Relaxed surfaces of Sc4C2As (Cmcm)

Miller indices refer to the conventional cell with roughly a = 3.5 Å, b = 11.2 Å, c = 11.6 Å. A slab's termination, or an adsorbate's site, needn't be the most stable one. Unless it was free, the lattice is the bulk crystal's, which may come from another functional.

A (130) slab (8 As, 16 C and 32 Sc atoms), relaxed in r2SCAN:
56
Lattice="7.6621 0 0 0 11.552 0 0 0 24.2539" pbc="T T F"
As 7.212 8.664 7.325
Sc 2.191 8.664 7.564
Sc 4.955 6.989 7.845
Sc 4.955 10.339 7.845
C 2.736 6.572 8.221
C 2.736 10.756 8.221
Sc 0.377 5.89 8.502
Sc 0.377 11.438 8.502
C 5.804 0.65 8.636
C 5.804 5.126 8.636
As 1.408 2.888 8.78
Sc 3.549 1.164 8.859
Sc 6.396 2.888 8.885
Sc 3.549 4.612 8.859
As 4.858 8.664 10.043
Sc 7.495 8.664 10.102
Sc 2.625 7.043 10.376
Sc 2.625 10.285 10.376
C 0.366 6.476 10.632
C 0.366 10.852 10.632
Sc 5.733 0.018 10.871
Sc 5.733 5.758 10.871
C 3.448 0.706 11.098
C 3.448 5.07 11.098
Sc 1.238 1.24 11.37
Sc 1.238 4.536 11.37
Sc 4.007 2.888 11.547
As 6.676 2.888 11.575
As 2.459 8.664 12.679
Sc 5.128 8.664 12.707
Sc 0.235 7.016 12.884
Sc 0.235 10.312 12.884
C 5.687 6.482 13.156
C 5.687 10.846 13.156
Sc 3.402 5.794 13.383
Sc 3.402 11.534 13.383
C 1.107 0.7 13.622
C 1.107 5.076 13.622
Sc 6.51 1.267 13.879
Sc 6.51 4.509 13.879
Sc 1.64 2.888 14.153
As 4.277 2.888 14.211
Sc 5.586 6.94 15.396
Sc 2.739 8.664 15.37
Sc 5.586 10.388 15.396
As 0.064 8.664 15.475
C 3.331 6.426 15.619
C 3.331 10.902 15.619
Sc 1.096 0.114 15.752
Sc 1.096 5.662 15.752
C 6.399 0.796 16.034
C 6.399 4.98 16.034
Sc 4.18 1.213 16.41
Sc 4.18 4.563 16.41
Sc 6.944 2.888 16.69
As 1.923 2.888 16.93

A (001) slab (4 As, 8 C and 16 Sc atoms, net moment 0.1 μB), relaxed in r2SCAN:
28
Lattice="3.4943 0 0 0 11.1776 0 0 0 26.452" pbc="T T F"
Sc 1.747 0.661 7.526
As 0 9.986 7.69
Sc 1.747 8.399 9.045
Sc 0 2.912 9.08
C 1.747 1.624 9.511
C 0 7.084 9.838
Sc 0 11.094 10.305
Sc 1.747 5.666 10.514
C 0 4.071 10.975
C 1.747 9.726 11.044
Sc 1.747 2.666 11.523
Sc 0 8.273 11.598
As 0 1.263 13.168
Sc 1.747 10.404 13.188
Sc 0 4.815 13.264
As 1.747 6.852 13.284
Sc 1.747 2.685 14.854
Sc 0 8.255 14.929
C 0 4.137 15.408
C 1.747 9.66 15.478
Sc 0 0.077 15.938
Sc 1.747 5.505 16.147
C 1.747 1.495 16.614
C 0 7.213 16.941
Sc 0 2.81 17.407
Sc 1.747 8.5 17.372
As 1.747 4.397 18.762
Sc 0 6.25 18.926

A (131) slab (10 As, 20 C and 40 Sc atoms, net moment 1.8 μB), relaxed in r2SCAN with the first 27 atoms held:
70
Lattice="7.6621 0 0 2.3904 11.8298 0 0 0 27.1567" pbc="T T F"
Sc 2.881 10.182 11.448
C 8.252 10.804 11.838
Sc 6.012 11.262 12.24
Sc 5.022 5.305 12.428
As 7.243 6.997 12.481
C 2.782 4.721 12.6
Sc 2.251 6.973 12.588
Sc 8.153 3.993 12.692
Sc 6.393 1.012 12.797
C 5.862 3.265 12.784
As 1.401 0.989 12.904
Sc 3.622 2.681 12.957
Sc 5.022 8.554 13.145
C 2.782 9.011 13.547
Sc 8.153 9.633 13.937
C 5.862 10.255 14.327
Sc 3.622 10.713 14.729
Sc 2.632 4.756 14.917
As 4.852 6.448 14.97
C 8.054 4.172 15.089
Sc 7.523 6.424 15.077
Sc 5.763 3.444 15.181
Sc 4.002 0.463 15.286
C 3.472 2.715 15.273
As 6.673 0.44 15.393
Sc 1.231 2.131 15.446
Sc 2.632 8.005 15.634
As 4.381 8.14 7.364
Sc 2.12 6.412 7.523
Sc 7.017 8.098 7.587
As 6.226 2.346 7.721
Sc 3.658 2.429 7.779
C 7.593 5.92 7.788
C 2.997 4.433 7.907
Sc 5.242 5.201 7.944
Sc 8.359 3.856 8.006
Sc 2.111 9.657 8.209
C 7.544 10.004 8.658
Sc 5.165 10.548 9.125
C 2.971 11.214 9.428
Sc 8.366 11.82 9.619
Sc 7.448 5.888 10
As 2.018 7.556 10.003
C 5.178 5.298 10.143
Sc 4.657 7.527 10.091
Sc 1.082 1.492 10.177
As 3.756 1.527 10.288
C 8.257 3.807 10.292
Sc 2.844 4.532 10.25
Sc 6.025 3.218 10.437
Sc 7.452 9.095 10.679
C 5.175 9.548 11.077
C 8.081 8.442 15.99
Sc 5.827 9.088 16.398
C 3.523 9.713 16.835
Sc 8.945 10.215 17.243
Sc 7.97 4.184 17.359
Sc 3.477 2.884 17.479
C 5.72 3.632 17.49
C 1.124 2.145 17.642
Sc 5.163 5.841 17.636
Sc 4.026 11.816 17.737
As 2.516 5.767 17.799
Sc 6.577 1.662 17.892
Sc 7.998 7.402 18.019
As 6.661 11.822 18.137
C 5.768 7.978 18.493
Sc 3.459 8.484 18.65
C 8.898 9.015 19.036
Sc 6.902 9.512 19.589

A (023) slab (8 As, 16 C and 32 Sc atoms, net moment 0.1 μB), relaxed in r2SCAN with the first 22 atoms held:
56
Lattice="3.4943 0 0 1.7472 20.3607 0 0 0 27.2304" pbc="T T F"
Sc 1.747 10.695 11.549
C 3.494 12.177 11.923
C 3.494 2.17 12.043
As 3.494 8.593 12.122
Sc 1.747 13.807 12.206
As 3.494 19.02 12.291
C 1.747 5.082 12.37
C 3.494 15.436 12.489
Sc 1.747 16.918 12.863
Sc 1.747 3.047 13.295
Sc 3.494 0.324 13.439
Sc 3.494 5.927 13.792
Sc 3.494 11.53 14.145
Sc 1.747 8.807 14.289
Sc 3.494 15.297 14.72
C 1.747 16.779 15.094
C 1.747 6.772 15.214
As 1.747 13.196 15.293
Sc 3.494 18.409 15.377
As 3.494 3.261 15.462
C 3.494 9.685 15.541
C 1.747 20.038 15.66
Sc 3.494 2.276 7.939
Sc 1.747 16.899 7.901
Sc 3.494 19.954 7.96
Sc 3.494 6.213 8.408
C 1.747 7.5 8.831
C 3.494 17.865 8.808
As 1.747 3.977 8.925
C 3.494 0.439 9.099
Sc 3.494 9.205 9.11
As 1.747 14.418 9.094
C 1.747 10.748 9.414
Sc 3.494 12.262 9.555
Sc 1.747 18.835 10.195
Sc 3.494 16.006 10.367
Sc 1.747 1.341 10.681
Sc 1.747 6.94 10.982
Sc 3.494 4.22 11.109
Sc 1.747 1.136 16.018
Sc 3.494 7.645 16.481
Sc 1.747 4.916 16.595
Sc 1.747 10.543 16.92
Sc 3.494 13.419 17.385
Sc 1.747 16.244 17.557
Sc 1.747 20.002 18.035
C 1.747 1.181 18.152
As 3.494 17.976 18.303
C 1.747 14.167 18.378
Sc 3.494 2.693 18.458
C 3.494 11.406 18.493
C 1.747 4.409 18.748
As 1.747 7.939 18.675
Sc 3.494 5.686 19.175
Sc 1.747 12.41 19.56
Sc 3.494 9.638 19.672
